Relaxed surfaces of CoB (Pnma)

Miller indices refer to the conventional cell with roughly a = 5.2 Å, b = 3.0 Å, c = 3.9 Å. A slab's termination, or an adsorbate's site, needn't be the most stable one. Unless it was free, the lattice is the bulk crystal's, which may come from another functional.

A (210) slab (16 B and 16 Co atoms), relaxed in r2SCAN:
32
Lattice="3.8815 0 0 0 7.9516 0 0 0 20.6204" pbc="T T F"
B 3.366 3.499 7.098
B 2.456 7.474 7.098
Co 2.469 1.598 7.281
Co 3.353 5.574 7.281
B 0.504 2.085 7.579
Co 1.446 3.939 7.599
B 1.437 6.061 7.579
Co 0.495 7.915 7.599
B 3.406 1.178 8.969
B 2.417 5.154 8.969
Co 3.381 3.255 9.127
Co 2.441 7.23 9.127
Co 1.438 1.654 9.559
Co 0.502 5.63 9.559
B 1.452 3.749 9.663
B 0.489 7.725 9.663
B 2.43 2.829 10.957
B 3.392 6.805 10.957
Co 3.379 0.948 11.062
Co 2.443 4.924 11.062
Co 0.5 3.323 11.493
Co 1.441 7.299 11.493
B 1.465 1.424 11.652
B 0.476 5.4 11.652
B 2.445 0.517 13.041
Co 2.435 2.638 13.021
B 3.377 4.493 13.041
Co 3.387 6.614 13.021
Co 0.528 1.004 13.34
Co 1.413 4.98 13.34
B 0.515 3.079 13.522
B 1.426 7.055 13.522

A (210) slab with C added as an adsorbate (32 B, 1 C and 32 Co atoms), relaxed in r2SCAN with the first 32 atoms held:
65
Lattice="7.7629 0 0 0 7.9516 0 0 0 20.6204" pbc="T T F"
B 3.366 3.499 5.848
B 7.248 3.499 5.848
B 2.456 7.474 5.848
B 6.337 7.474 5.848
Co 2.469 1.598 6.031
Co 6.35 1.598 6.031
Co 3.353 5.574 6.031
Co 7.235 5.574 6.031
B 0.504 2.085 6.329
B 4.385 2.085 6.329
Co 1.446 3.939 6.349
Co 5.328 3.939 6.349
B 1.437 6.061 6.329
B 5.318 6.061 6.329
Co 0.495 7.915 6.349
Co 4.376 7.915 6.349
B 3.406 1.178 7.719
B 7.287 1.178 7.719
B 2.417 5.154 7.719
B 6.298 5.154 7.719
Co 3.381 3.255 7.877
Co 7.263 3.255 7.877
Co 2.441 7.23 7.877
Co 6.322 7.23 7.877
Co 1.438 1.654 8.309
Co 5.32 1.654 8.309
Co 0.502 5.63 8.309
Co 4.384 5.63 8.309
B 1.452 3.749 8.413
B 5.333 3.749 8.413
B 0.489 7.725 8.413
B 4.37 7.725 8.413
B 2.433 2.838 9.688
B 6.313 2.829 9.702
B 3.381 6.801 9.726
B 7.288 6.802 9.734
Co 7.255 0.933 9.79
Co 3.392 0.956 9.804
Co 2.433 4.937 9.825
Co 6.325 4.929 9.811
Co 0.499 3.308 10.242
Co 4.39 3.322 10.207
Co 1.451 7.302 10.273
Co 5.312 7.269 10.26
B 1.466 1.427 10.364
B 5.349 1.416 10.394
B 0.477 5.41 10.414
B 4.341 5.421 10.436
B 2.476 0.614 11.704
Co 2.463 2.64 11.741
B 3.439 4.444 11.731
B 6.324 0.515 11.767
Co 6.299 2.643 11.77
B 7.242 4.478 11.781
Co 7.326 6.633 11.833
Co 3.326 6.602 11.913
Co 0.49 1.104 12.041
Co 4.423 0.995 12.093
Co 1.432 4.813 12.106
Co 5.317 5.003 12.099
B 0.486 3.072 12.31
B 4.407 3.069 12.275
B 5.323 7.053 12.301
B 1.456 7.483 12.569
C 1.807 6.152 13.097

A (210) slab with C added as an adsorbate (32 B, 1 C and 32 Co atoms), relaxed in r2SCAN with the first 32 atoms held:
65
Lattice="7.7629 0 0 0 7.9516 0 0 0 20.6204" pbc="T T F"
B 3.366 3.499 5.848
B 7.248 3.499 5.848
B 2.456 7.474 5.848
B 6.337 7.474 5.848
Co 2.469 1.598 6.031
Co 6.35 1.598 6.031
Co 3.353 5.574 6.031
Co 7.235 5.574 6.031
B 0.504 2.085 6.329
B 4.385 2.085 6.329
Co 1.446 3.939 6.349
Co 5.328 3.939 6.349
B 1.437 6.061 6.329
B 5.318 6.061 6.329
Co 0.495 7.915 6.349
Co 4.376 7.915 6.349
B 3.406 1.178 7.719
B 7.287 1.178 7.719
B 2.417 5.154 7.719
B 6.298 5.154 7.719
Co 3.381 3.255 7.877
Co 7.263 3.255 7.877
Co 2.441 7.23 7.877
Co 6.322 7.23 7.877
Co 1.438 1.654 8.309
Co 5.32 1.654 8.309
Co 0.502 5.63 8.309
Co 4.384 5.63 8.309
B 1.452 3.749 8.413
B 5.333 3.749 8.413
B 0.489 7.725 8.413
B 4.37 7.725 8.413
B 2.433 2.837 9.686
B 6.308 2.832 9.702
B 3.383 6.803 9.724
B 7.291 6.802 9.736
Co 7.262 0.936 9.793
Co 3.395 0.958 9.808
Co 2.434 4.929 9.826
Co 6.323 4.933 9.806
Co 0.492 3.307 10.224
Co 4.389 3.336 10.22
Co 1.449 7.297 10.271
Co 5.33 7.259 10.259
B 1.455 1.435 10.368
B 5.35 1.409 10.389
B 0.478 5.409 10.417
B 4.335 5.419 10.424
B 2.497 0.649 11.713
Co 2.467 2.658 11.726
B 6.328 0.515 11.76
Co 6.292 2.648 11.762
B 3.413 4.479 11.786
B 7.224 4.477 11.757
Co 3.34 6.614 11.87
Co 7.351 6.624 11.873
Co 4.442 1.019 12.101
Co 0.478 1.114 12.078
Co 1.387 4.763 12.096
Co 5.31 5.021 12.085
B 0.454 3.063 12.302
B 4.401 3.087 12.28
B 5.324 7.072 12.299
C 1.591 7.616 12.487
B 1.507 6.277 13.034

A (210) slab (32 B and 32 Co atoms), relaxed in r2SCAN with the first 32 atoms held:
64
Lattice="7.7629 0 0 0 7.9516 0 0 0 20.6204" pbc="T T F"
B 3.366 3.499 5.848
B 7.248 3.499 5.848
B 2.456 7.474 5.848
B 6.337 7.474 5.848
Co 2.469 1.598 6.031
Co 6.35 1.598 6.031
Co 3.353 5.574 6.031
Co 7.235 5.574 6.031
B 0.504 2.085 6.329
B 4.385 2.085 6.329
Co 1.446 3.939 6.349
Co 5.328 3.939 6.349
B 1.437 6.061 6.329
B 5.318 6.061 6.329
Co 0.495 7.915 6.349
Co 4.376 7.915 6.349
B 3.406 1.178 7.719
B 7.287 1.178 7.719
B 2.417 5.154 7.719
B 6.298 5.154 7.719
Co 3.381 3.255 7.877
Co 7.263 3.255 7.877
Co 2.441 7.23 7.877
Co 6.322 7.23 7.877
Co 1.438 1.654 8.309
Co 5.32 1.654 8.309
Co 0.502 5.63 8.309
Co 4.384 5.63 8.309
B 1.452 3.749 8.413
B 5.333 3.749 8.413
B 0.489 7.725 8.413
B 4.37 7.725 8.413
B 2.43 2.829 9.707
B 6.311 2.83 9.707
B 3.393 6.806 9.707
B 7.274 6.805 9.707
Co 3.38 0.949 9.812
Co 7.261 0.949 9.812
Co 2.442 4.925 9.812
Co 6.324 4.925 9.813
Co 0.501 3.325 10.244
Co 4.382 3.325 10.244
Co 1.441 7.301 10.245
Co 5.322 7.301 10.244
B 1.464 1.424 10.403
B 5.345 1.424 10.402
B 0.477 5.4 10.403
B 4.358 5.4 10.403
B 2.444 0.519 11.795
B 6.326 0.519 11.794
Co 2.435 2.64 11.772
Co 6.316 2.64 11.772
B 3.378 4.495 11.794
B 7.259 4.495 11.794
Co 3.387 6.615 11.771
Co 7.269 6.616 11.772
Co 0.527 1.007 12.094
Co 4.409 1.006 12.093
Co 1.413 4.982 12.093
Co 5.295 4.982 12.093
B 0.514 3.082 12.274
B 4.396 3.082 12.274
B 1.426 7.057 12.275
B 5.308 7.058 12.274

A (210) slab with O added as an adsorbate (32 B, 32 Co and 1 O atoms), relaxed in r2SCAN with the first 32 atoms held:
65
Lattice="7.7629 0 0 0 7.9516 0 0 0 20.6204" pbc="T T F"
B 3.366 3.499 5.848
B 7.248 3.499 5.848
B 2.456 7.474 5.848
B 6.337 7.474 5.848
Co 2.469 1.598 6.031
Co 6.35 1.598 6.031
Co 3.353 5.574 6.031
Co 7.235 5.574 6.031
B 0.504 2.085 6.329
B 4.385 2.085 6.329
Co 1.446 3.939 6.349
Co 5.328 3.939 6.349
B 1.437 6.061 6.329
B 5.318 6.061 6.329
Co 0.495 7.915 6.349
Co 4.376 7.915 6.349
B 3.406 1.178 7.719
B 7.287 1.178 7.719
B 2.417 5.154 7.719
B 6.298 5.154 7.719
Co 3.381 3.255 7.877
Co 7.263 3.255 7.877
Co 2.441 7.23 7.877
Co 6.322 7.23 7.877
Co 1.438 1.654 8.309
Co 5.32 1.654 8.309
Co 0.502 5.63 8.309
Co 4.384 5.63 8.309
B 1.452 3.749 8.413
B 5.333 3.749 8.413
B 0.489 7.725 8.413
B 4.37 7.725 8.413
B 2.426 2.83 9.694
B 6.321 2.831 9.705
B 3.382 6.798 9.708
B 7.278 6.807 9.714
Co 7.259 0.94 9.806
Co 3.379 0.956 9.806
Co 2.442 4.926 9.817
Co 6.323 4.932 9.813
Co 4.392 3.304 10.211
Co 5.298 7.288 10.247
Co 0.502 3.354 10.266
Co 1.448 7.296 10.266
B 1.455 1.429 10.392
B 5.349 1.422 10.399
B 0.486 5.418 10.406
B 4.356 5.402 10.411
B 2.454 0.573 11.716
B 3.429 4.433 11.713
B 6.315 0.517 11.799
Co 2.443 2.636 11.753
Co 6.321 2.635 11.768
B 7.234 4.489 11.798
Co 3.409 6.607 11.818
Co 7.253 6.615 11.756
Co 0.513 1.032 12.097
Co 4.408 1.023 12.086
Co 1.396 4.887 12.11
Co 5.313 4.974 12.096
B 0.515 3.07 12.299
B 4.403 3.072 12.277
B 5.302 7.06 12.287
B 1.372 7.228 12.49
O 2.033 6.31 13.237

A (210) slab (32 B and 32 Co atoms), relaxed in HSE06+D4 with the first 32 atoms held:
64
Lattice="7.7629 0 0 0 7.9516 0 0 0 20.6204" pbc="T T F"
B 3.366 3.499 5.848
B 7.248 3.499 5.848
B 2.456 7.474 5.848
B 6.337 7.474 5.848
Co 2.469 1.598 6.031
Co 6.35 1.598 6.031
Co 3.353 5.574 6.031
Co 7.235 5.574 6.031
B 0.504 2.085 6.329
B 4.385 2.085 6.329
Co 1.446 3.939 6.349
Co 5.328 3.939 6.349
B 1.437 6.061 6.329
B 5.318 6.061 6.329
Co 0.495 7.915 6.349
Co 4.376 7.915 6.349
B 3.406 1.178 7.719
B 7.287 1.178 7.719
B 2.417 5.154 7.719
B 6.298 5.154 7.719
Co 3.381 3.255 7.877
Co 7.263 3.255 7.877
Co 2.441 7.23 7.877
Co 6.322 7.23 7.877
Co 1.438 1.654 8.309
Co 5.32 1.654 8.309
Co 0.502 5.63 8.309
Co 4.384 5.63 8.309
B 1.452 3.749 8.413
B 5.333 3.749 8.413
B 0.489 7.725 8.413
B 4.37 7.725 8.413
B 2.449 2.796 9.665
B 6.33 2.796 9.665
B 3.373 6.771 9.665
B 7.255 6.771 9.665
Co 3.363 0.916 9.764
Co 7.244 0.916 9.764
Co 2.459 4.892 9.764
Co 6.341 4.892 9.764
Co 0.521 3.288 10.216
Co 4.403 3.288 10.216
Co 1.419 7.264 10.216
Co 5.301 7.264 10.216
B 1.461 1.374 10.339
B 5.342 1.374 10.339
B 0.48 5.35 10.339
B 4.361 5.35 10.339
B 2.469 0.42 11.707
B 6.351 0.42 11.707
Co 2.44 2.528 11.693
Co 6.321 2.528 11.693
B 3.353 4.396 11.707
B 7.235 4.396 11.707
Co 3.382 6.504 11.693
Co 7.264 6.504 11.693
Co 0.548 0.855 12.009
Co 4.429 0.855 12.009
Co 1.393 4.831 12.009
Co 5.275 4.831 12.009
B 0.51 2.947 12.176
B 4.391 2.947 12.176
B 1.431 6.923 12.176
B 5.313 6.923 12.176

A (210) slab with C added as an adsorbate (32 B, 1 C and 32 Co atoms), relaxed in HSE06+D4 with the first 32 atoms held:
65
Lattice="7.7629 0 0 0 7.9516 0 0 0 20.6204" pbc="T T F"
B 3.366 3.499 5.848
B 7.248 3.499 5.848
B 2.456 7.474 5.848
B 6.337 7.474 5.848
Co 2.469 1.598 6.031
Co 6.35 1.598 6.031
Co 3.353 5.574 6.031
Co 7.235 5.574 6.031
B 0.504 2.085 6.329
B 4.385 2.085 6.329
Co 1.446 3.939 6.349
Co 5.328 3.939 6.349
B 1.437 6.061 6.329
B 5.318 6.061 6.329
Co 0.495 7.915 6.349
Co 4.376 7.915 6.349
B 3.406 1.178 7.719
B 7.287 1.178 7.719
B 2.417 5.154 7.719
B 6.298 5.154 7.719
Co 3.381 3.255 7.877
Co 7.263 3.255 7.877
Co 2.441 7.23 7.877
Co 6.322 7.23 7.877
Co 1.438 1.654 8.309
Co 5.32 1.654 8.309
Co 0.502 5.63 8.309
Co 4.384 5.63 8.309
B 1.452 3.749 8.413
B 5.333 3.749 8.413
B 0.489 7.725 8.413
B 4.37 7.725 8.413
B 2.45 2.815 9.65
Co 7.246 0.911 9.741
B 6.325 2.807 9.665
B 3.371 6.77 9.689
B 7.284 6.777 9.703
Co 3.385 0.927 9.764
Co 2.44 4.917 9.78
Co 6.32 4.904 9.794
Co 4.402 3.274 10.146
Co 0.519 3.27 10.184
Co 5.306 7.237 10.195
Co 1.435 7.291 10.249
B 1.465 1.396 10.31
B 5.343 1.373 10.337
B 0.477 5.367 10.355
B 4.352 5.381 10.403
B 2.5 0.57 11.62
B 3.453 4.368 11.637
B 6.332 0.441 11.65
Co 2.469 2.582 11.665
Co 6.304 2.56 11.692
B 7.234 4.402 11.687
Co 3.317 6.537 11.815
Co 7.325 6.566 11.761
Co 4.434 0.904 12.019
Co 0.49 1.026 11.958
Co 1.423 4.729 12.013
Co 5.324 4.915 12.075
B 0.488 2.985 12.208
B 4.409 2.964 12.153
B 5.326 6.958 12.163
B 1.479 7.457 12.484
C 1.775 6.092 12.932

A (210) slab with O added as an adsorbate (32 B, 32 Co and 1 O atoms), relaxed in HSE06+D4 with the first 32 atoms held:
65
Lattice="7.7629 0 0 0 7.9516 0 0 0 20.6204" pbc="T T F"
B 3.366 3.499 5.848
B 7.248 3.499 5.848
B 2.456 7.474 5.848
B 6.337 7.474 5.848
Co 2.469 1.598 6.031
Co 6.35 1.598 6.031
Co 3.353 5.574 6.031
Co 7.235 5.574 6.031
B 0.504 2.085 6.329
B 4.385 2.085 6.329
Co 1.446 3.939 6.349
Co 5.328 3.939 6.349
B 1.437 6.061 6.329
B 5.318 6.061 6.329
Co 0.495 7.915 6.349
Co 4.376 7.915 6.349
B 3.406 1.178 7.719
B 7.287 1.178 7.719
B 2.417 5.154 7.719
B 6.298 5.154 7.719
Co 3.381 3.255 7.877
Co 7.263 3.255 7.877
Co 2.441 7.23 7.877
Co 6.322 7.23 7.877
Co 1.438 1.654 8.309
Co 5.32 1.654 8.309
Co 0.502 5.63 8.309
Co 4.384 5.63 8.309
B 1.452 3.749 8.413
B 5.333 3.749 8.413
B 0.489 7.725 8.413
B 4.37 7.725 8.413
B 2.447 2.794 9.654
B 6.347 2.805 9.657
B 3.358 6.763 9.658
B 7.276 6.772 9.678
Co 3.367 0.929 9.757
Co 7.244 0.898 9.76
Co 2.458 4.889 9.771
Co 6.33 4.916 9.785
Co 0.527 3.31 10.22
Co 4.423 3.252 10.172
Co 1.439 7.267 10.238
Co 5.262 7.263 10.236
B 1.458 1.384 10.341
B 5.359 1.384 10.322
B 4.355 5.344 10.354
B 0.496 5.373 10.357
B 2.476 0.488 11.632
B 3.424 4.333 11.613
B 6.364 0.42 11.723
Co 2.461 2.539 11.689
Co 6.336 2.524 11.688
B 7.236 4.398 11.709
Co 3.433 6.519 11.742
Co 7.244 6.518 11.689
Co 0.537 0.898 12.028
Co 4.442 0.873 11.988
Co 1.392 4.791 12.03
Co 5.309 4.823 12.035
B 0.526 2.961 12.202
B 4.41 2.952 12.166
B 5.332 6.937 12.194
B 1.369 7.113 12.417
O 2.069 6.219 13.135

A (210) slab (20 B and 20 Co atoms), relaxed in RPBE:
40
Lattice="3.9396 0 0 0 8.0601 0 0 0 22.7087" pbc="T T F"
B 3.419 1.191 7.112
B 2.49 5.221 7.112
Co 3.404 3.3 7.272
Co 2.505 7.33 7.272
Co 1.467 1.643 7.605
B 1.466 3.805 7.601
Co 0.503 5.673 7.605
B 0.504 7.836 7.601
B 2.449 2.886 8.988
B 3.461 6.917 8.988
Co 3.428 0.982 9.178
Co 2.482 5.012 9.178
Co 0.512 3.376 9.578
Co 1.458 7.406 9.578
B 1.471 1.478 9.719
B 0.499 5.508 9.719
B 2.448 0.535 11
B 3.461 4.565 11
Co 2.464 2.676 11.131
Co 3.446 6.706 11.131
Co 0.494 1.022 11.578
Co 1.476 5.052 11.578
B 0.478 3.164 11.709
B 1.491 7.194 11.709
B 3.441 2.22 12.99
B 2.468 6.25 12.99
Co 2.482 0.323 13.13
Co 3.427 4.353 13.13
Co 1.458 2.716 13.531
Co 0.512 6.746 13.531
B 0.479 0.812 13.72
B 1.491 4.842 13.72
Co 3.437 2.056 15.104
B 2.473 3.923 15.108
Co 2.473 6.086 15.104
B 3.436 7.953 15.108
Co 1.434 0.399 15.436
Co 0.536 4.429 15.436
B 1.449 2.507 15.596
B 0.521 6.538 15.596

A (210) slab with C added as an adsorbate (40 B, 1 C and 40 Co atoms), relaxed in RPBE with the first 40 atoms held:
81
Lattice="7.8792 0 0 0 8.0601 0 0 0 22.7087" pbc="T T F"
B 3.419 1.191 5.862
B 7.359 1.191 5.862
B 2.49 5.221 5.862
B 6.43 5.221 5.862
Co 3.404 3.3 6.022
Co 7.344 3.3 6.022
Co 2.505 7.33 6.022
Co 6.445 7.33 6.022
Co 1.467 1.643 6.355
Co 5.407 1.643 6.355
B 1.466 3.805 6.351
B 5.406 3.805 6.351
Co 0.503 5.673 6.355
Co 4.442 5.673 6.355
B 0.504 7.836 6.351
B 4.443 7.836 6.351
B 2.449 2.886 7.738
B 6.388 2.886 7.738
B 3.461 6.917 7.738
B 7.4 6.917 7.738
Co 3.428 0.982 7.928
Co 7.367 0.982 7.928
Co 2.482 5.012 7.928
Co 6.421 5.012 7.928
Co 0.512 3.376 8.328
Co 4.452 3.376 8.328
Co 1.458 7.406 8.328
Co 5.397 7.406 8.328
B 1.471 1.478 8.469
B 5.411 1.478 8.469
B 0.499 5.508 8.469
B 4.438 5.508 8.469
B 2.448 0.535 9.75
B 6.388 0.535 9.75
B 3.461 4.565 9.75
B 7.401 4.565 9.75
Co 2.464 2.676 9.881
Co 6.403 2.676 9.881
Co 3.446 6.706 9.881
Co 7.385 6.706 9.881
Co 0.494 1.03 10.332
Co 4.431 1.028 10.331
Co 1.476 5.051 10.315
Co 5.412 5.054 10.321
B 0.49 3.157 10.471
B 4.419 3.16 10.466
B 1.487 7.2 10.46
B 5.431 7.198 10.453
B 2.467 6.259 11.717
B 6.408 6.253 11.732
B 3.429 2.218 11.757
B 7.394 2.222 11.769
Co 2.469 0.337 11.892
Co 6.422 0.332 11.875
Co 7.362 4.342 11.854
Co 3.438 4.364 11.867
Co 4.459 6.746 12.246
Co 1.471 2.719 12.319
Co 5.385 2.691 12.302
Co 0.508 6.738 12.282
B 1.492 4.846 12.43
B 0.477 0.824 12.485
B 4.394 0.836 12.505
B 5.435 4.837 12.459
B 6.411 3.925 13.837
B 2.503 4.02 13.781
Co 2.497 6.08 13.824
B 3.494 7.901 13.793
B 7.359 7.939 13.85
Co 7.422 2.072 13.911
Co 6.395 6.09 13.85
Co 3.378 2.039 14.016
Co 0.496 4.521 14.134
Co 1.458 0.236 14.202
Co 5.396 0.415 14.186
Co 4.488 4.419 14.18
B 4.469 6.523 14.346
B 5.404 2.505 14.376
B 0.492 6.526 14.38
B 1.478 2.906 14.635
C 1.875 1.587 15.215

A (210) slab (40 B and 40 Co atoms), relaxed in RPBE with the first 40 atoms held:
80
Lattice="7.8792 0 0 0 8.0601 0 0 0 22.7087" pbc="T T F"
B 3.419 1.191 5.862
B 7.359 1.191 5.862
B 2.49 5.221 5.862
B 6.43 5.221 5.862
Co 3.404 3.3 6.022
Co 7.344 3.3 6.022
Co 2.505 7.33 6.022
Co 6.445 7.33 6.022
Co 1.467 1.643 6.355
Co 5.407 1.643 6.355
B 1.466 3.805 6.351
B 5.406 3.805 6.351
Co 0.503 5.673 6.355
Co 4.442 5.673 6.355
B 0.504 7.836 6.351
B 4.443 7.836 6.351
B 2.449 2.886 7.738
B 6.388 2.886 7.738
B 3.461 6.917 7.738
B 7.4 6.917 7.738
Co 3.428 0.982 7.928
Co 7.367 0.982 7.928
Co 2.482 5.012 7.928
Co 6.421 5.012 7.928
Co 0.512 3.376 8.328
Co 4.452 3.376 8.328
Co 1.458 7.406 8.328
Co 5.397 7.406 8.328
B 1.471 1.478 8.469
B 5.411 1.478 8.469
B 0.499 5.508 8.469
B 4.438 5.508 8.469
B 2.448 0.535 9.75
B 6.388 0.535 9.75
B 3.461 4.565 9.75
B 7.401 4.565 9.75
Co 2.464 2.676 9.881
Co 6.403 2.676 9.881
Co 3.446 6.706 9.881
Co 7.385 6.706 9.881
Co 0.494 1.023 10.328
Co 4.433 1.023 10.328
Co 1.476 5.053 10.328
Co 5.416 5.053 10.328
B 0.479 3.165 10.459
B 4.418 3.165 10.459
B 1.491 7.195 10.459
B 5.431 7.195 10.459
B 3.441 2.222 11.739
B 7.38 2.222 11.739
B 2.468 6.252 11.739
B 6.408 6.252 11.739
Co 2.482 0.325 11.88
Co 6.421 0.325 11.88
Co 3.427 4.355 11.881
Co 7.367 4.355 11.881
Co 1.458 2.719 12.281
Co 5.398 2.719 12.282
Co 0.511 6.75 12.282
Co 4.451 6.749 12.281
B 0.478 0.815 12.471
B 4.418 0.814 12.47
B 1.491 4.845 12.47
B 5.431 4.844 12.47
Co 3.437 2.062 13.853
Co 7.377 2.062 13.854
B 2.473 3.929 13.86
B 6.413 3.929 13.861
Co 2.472 6.092 13.854
Co 6.412 6.092 13.853
B 3.436 7.959 13.86
B 7.376 7.96 13.862
Co 1.435 0.406 14.187
Co 5.374 0.406 14.186
Co 0.536 4.435 14.187
Co 4.475 4.436 14.186
B 1.449 2.515 14.348
B 5.389 2.515 14.348
B 0.521 6.545 14.349
B 4.46 6.545 14.348

A (210) slab with O added as an adsorbate (40 B, 40 Co and 1 O atoms), relaxed in RPBE with the first 40 atoms held:
81
Lattice="7.8792 0 0 0 8.0601 0 0 0 22.7087" pbc="T T F"
B 3.419 1.191 5.862
B 7.359 1.191 5.862
B 2.49 5.221 5.862
B 6.43 5.221 5.862
Co 3.404 3.3 6.022
Co 7.344 3.3 6.022
Co 2.505 7.33 6.022
Co 6.445 7.33 6.022
Co 1.467 1.643 6.355
Co 5.407 1.643 6.355
B 1.466 3.805 6.351
B 5.406 3.805 6.351
Co 0.503 5.673 6.355
Co 4.442 5.673 6.355
B 0.504 7.836 6.351
B 4.443 7.836 6.351
B 2.449 2.886 7.738
B 6.388 2.886 7.738
B 3.461 6.917 7.738
B 7.4 6.917 7.738
Co 3.428 0.982 7.928
Co 7.367 0.982 7.928
Co 2.482 5.012 7.928
Co 6.421 5.012 7.928
Co 0.512 3.376 8.328
Co 4.452 3.376 8.328
Co 1.458 7.406 8.328
Co 5.397 7.406 8.328
B 1.471 1.478 8.469
B 5.411 1.478 8.469
B 0.499 5.508 8.469
B 4.438 5.508 8.469
B 2.448 0.535 9.75
B 6.388 0.535 9.75
B 3.461 4.565 9.75
B 7.401 4.565 9.75
Co 2.464 2.676 9.881
Co 6.403 2.676 9.881
Co 3.446 6.706 9.881
Co 7.385 6.706 9.881
Co 0.496 1.023 10.332
Co 4.431 1.024 10.328
Co 1.474 5.052 10.324
Co 5.415 5.053 10.324
B 0.485 3.16 10.465
B 4.416 3.163 10.459
B 1.491 7.195 10.455
B 5.433 7.197 10.456
B 3.431 2.217 11.742
B 7.384 2.226 11.747
B 2.463 6.255 11.725
B 6.415 6.254 11.734
Co 2.481 0.328 11.885
Co 6.418 0.333 11.878
Co 7.368 4.349 11.871
Co 3.427 4.363 11.87
Co 1.466 2.716 12.309
Co 5.376 2.71 12.28
Co 4.46 6.732 12.252
Co 0.512 6.779 12.298
B 0.487 0.83 12.475
B 4.412 0.82 12.479
B 5.436 4.841 12.464
B 1.483 4.85 12.458
Co 7.358 2.06 13.836
B 2.484 3.979 13.785
Co 2.48 6.082 13.834
Co 6.416 6.083 13.847
B 3.484 7.895 13.779
Co 3.457 2.048 13.902
B 6.403 3.928 13.86
B 7.349 7.948 13.853
Co 1.414 0.3 14.21
Co 5.391 0.391 14.186
Co 4.475 4.449 14.178
Co 0.521 4.458 14.187
B 4.468 6.529 14.348
B 5.383 2.512 14.355
B 0.516 6.526 14.367
B 1.417 2.679 14.566
O 2.035 1.758 15.369
